Relaxed crystal structures

Sn2(BF4)Cl3 (P31m), relaxed in vdW-DF2:
{"group": "P31m", "cell": {"a": 7.114, "c": 4.724}, "sites": [["Sn", "2b", "1/3", "2/3", 0.38], ["Cl", "3c", 0.5498, 0, 0.019], ["B", "1a", 0, 0, 0.3854], ["F", "1a", 0, 0, 0.0931], ["F", "3c", 0.1913, 0, 0.4925]]}

Sn2(BF4)F3 (P31m), relaxed in rev-vdW-DF2:
{"group": "P31m", "cell": {"a": 6.442, "c": 4.336}, "sites": [["Sn", "2b", "1/3", "2/3", 0.3], ["F", "3c", 0.5289, 0, 0.0247], ["B", "1a", 0, 0, 0.3587], ["F", "1a", 0, 0, 0.0433], ["F", "3c", 0.2076, 0, 0.4749]]}

Sn2BrF3 (P-3m1), relaxed in r2SCAN+rVV10:
{"group": "P-3m1", "cell": {"a": 5.537, "c": 4.795}, "sites": [["Sn", "2d", "1/3", "2/3", 0.2131], ["Br", "1a", 0, 0, 0], ["F", "3f", 0.5, 0, 0.5]]}

Sn2(BF4)F3 (P3m1), relaxed in r2SCAN+rVV10:
{"group": "P3m1", "cell": {"a": 5.597, "c": 6.173}, "sites": [["Sn", "1a", 0, 0, 0], ["Sn", "1b", "1/3", "2/3", 0.4376], ["B", "1c", "2/3", "1/3", 0.6689], ["F", "1c", "2/3", "1/3", 0.8954], ["F", "3d", 0.1702, 0.8298, 0.209], ["F", "3d", 0.8027, 0.1973, 0.5909]]}

Sn2(BF4)Cl3 (P31m), relaxed in rev-vdW-DF2:
{"group": "P31m", "cell": {"a": 6.888, "c": 4.658}, "sites": [["Sn", "2b", "1/3", "2/3", 0], ["B", "1a", 0, 0, 0.2072], ["Cl", "3c", 0.451, 0, 0.6397], ["F", "1a", 0, 0, 0.5012], ["F", "3c", 0.8046, 0, 0.0984]]}

SnCl2 (Pnma), relaxed in rev-vdW-DF2:
{"group": "Pnma", "cell": {"a": 7.979, "b": 4.081, "c": 9.882}, "sites": [["Sn", "4c", 0.1446, 0.25, 0.1655], ["Cl", "4c", 0.8355, 0.25, 0.0521], ["Cl", "4c", 0.5046, 0.25, 0.8125]]}

AlSn2Cl7 (P31m), relaxed in rev-vdW-DF2:
{"group": "P31m", "cell": {"a": 7.507, "c": 6.099}, "sites": [["Sn", "2b", "1/3", "2/3", 0.24], ["Cl", "3c", 0.5321, 0, -0.0098], ["Al", "1a", 0, 0, 0.3837], ["Cl", "1a", 0, 0, 0.0386], ["Cl", "3c", 0.2691, 0, 0.5165]]}

Sn2(BF4)BrF2 (P1), relaxed in r2SCAN+rVV10:
{"group": "P1", "cell": {"a": 5.759, "b": 5.412, "c": 6.854, "alpha": 93.91, "beta": 82.24, "gamma": 121.93}, "sites": [["Sn", "1a", 0.978, 0.989, 0.208], ["Sn", "1a", 0.2369, 0.6194, 0.8011], ["F", "1a", 0.0271, 0.216, 0.9425], ["F", "1a", 0.9441, 0.6828, 0.9826], ["Br", "1a", 0.4263, 0.7478, 0.2117], ["B", "1a", 0.7081, 0.436, 0.551], ["F", "1a", 0.7499, 0.4258, 0.3464], ["F", "1a", 0.4295, 0.2694, 0.6212], ["F", "1a", 0.8217, 0.7235, 0.6116], ["F", "1a", 0.8482, 0.3176, 0.6305]]}

Sn2(BF4)IF2 (P1), relaxed in r2SCAN+rVV10:
{"group": "P1", "cell": {"a": 6.058, "b": 4.907, "c": 6.989, "alpha": 89.99, "beta": 83.76, "gamma": 113.71}, "sites": [["Sn", "1a", 0.978, 0.989, 0.203], ["Sn", "1a", 0.1737, 0.6166, 0.7802], ["F", "1a", 0.0954, 0.1983, 0.9132], ["F", "1a", 0.9215, 0.6306, 1.0135], ["I", "1a", 0.4471, 0.8188, 0.1512], ["B", "1a", 0.676, 0.4486, 0.5751], ["F", "1a", 0.7914, 0.4718, 0.3851], ["F", "1a", 0.4284, 0.2806, 0.5825], ["F", "1a", 0.7243, 0.7325, 0.6382], ["F", "1a", 0.7797, 0.3062, 0.6931]]}
